Relaxed structures: In0.9375Ga0.0625As/AlSb on AlAs0.25Sb0.75(001)

Each layer is strained to the substrate's lattice, and an alloy is one quasirandom cell.

A superlattice of the two layers (Al24As24GaIn23Sb24), relaxed in r2SCAN:
96
Lattice="8.5419 0 0 0 8.5419 0 0 0 37.0829" pbc="T T T"
In 0.002 0.004 0.741
In 4.269 0.004 0.741
In 0.002 4.267 0.741
In 4.269 4.267 0.741
As 2.135 0.013 2.283
As 6.406 0.006 2.269
As 2.135 4.258 2.283
As 6.406 4.265 2.269
In 2.135 2.135 3.847
In 6.406 2.135 3.814
In 2.135 6.406 3.798
In 6.406 6.406 3.794
As 4.274 6.406 5.323
As 8.539 6.406 5.323
As 4.291 2.135 5.372
As 8.521 2.135 5.372
In 4.296 4.294 6.882
In 8.517 4.294 6.882
In 4.296 8.519 6.882
In 8.517 8.519 6.882
As 2.135 -0.001 8.371
As 2.135 4.272 8.371
As 6.406 4.372 8.464
As 6.406 8.441 8.464
In 2.135 2.135 9.893
In 6.406 2.135 9.892
In 2.135 6.406 9.892
Ga 6.406 6.406 9.895
As 4.371 6.406 11.322
As 8.442 6.406 11.322
As -0.001 2.135 11.415
As 4.272 2.135 11.415
In 4.293 4.296 12.904
In 8.52 4.296 12.904
In 4.293 8.517 12.904
In 8.52 8.517 12.904
As 2.135 4.293 14.415
As 2.135 8.52 14.415
As 6.406 4.275 14.463
As 6.406 8.538 14.463
In 2.135 2.135 15.935
In 6.406 2.135 15.983
In 2.135 6.406 15.976
In 6.406 6.406 15.994
As 0.013 2.135 17.52
As 4.258 2.135 17.52
As 0.005 6.406 17.538
As 4.265 6.406 17.538
Al 0.005 0.004 18.834
Al 4.266 0.004 18.834
Al 0.005 4.267 18.834
Al 4.266 4.267 18.834
Sb 2.135 0.001 20.403
Sb 6.406 0.003 20.393
Sb 2.135 4.27 20.403
Sb 6.406 4.268 20.393
Al 2.135 2.135 21.966
Al 6.406 2.135 21.961
Al 2.135 6.406 21.964
Al 6.406 6.406 21.956
Sb 4.272 2.135 23.531
Sb 8.54 2.135 23.531
Sb 4.273 6.406 23.529
Sb 8.54 6.406 23.529
Al -0.001 0 25.097
Al 4.272 0 25.097
Al -0.001 4.271 25.097
Al 4.272 4.271 25.097
Sb 2.135 0 26.664
Sb 6.406 0 26.665
Sb 2.135 4.271 26.664
Sb 6.406 4.271 26.665
Al 2.135 2.135 28.232
Al 6.406 2.135 28.232
Al 2.135 6.406 28.232
Al 6.406 6.406 28.232
Sb 0 2.135 29.8
Sb 4.271 2.135 29.8
Sb 0 6.406 29.799
Sb 4.271 6.406 29.799
Al -0.001 0 31.367
Al 4.271 0 31.367
Al -0.001 4.271 31.367
Al 4.271 4.271 31.367
Sb 2.135 0 32.933
Sb 2.135 4.271 32.933
Sb 6.406 4.272 32.935
Sb 6.406 8.541 32.935
Al 2.135 2.135 34.502
Al 6.406 2.135 34.505
Al 2.135 6.406 34.504
Al 6.406 6.406 34.508
Sb 0.001 2.135 36.047
Sb 4.27 2.135 36.047
Sb 0.003 6.406 36.055
Sb 4.268 6.406 36.055
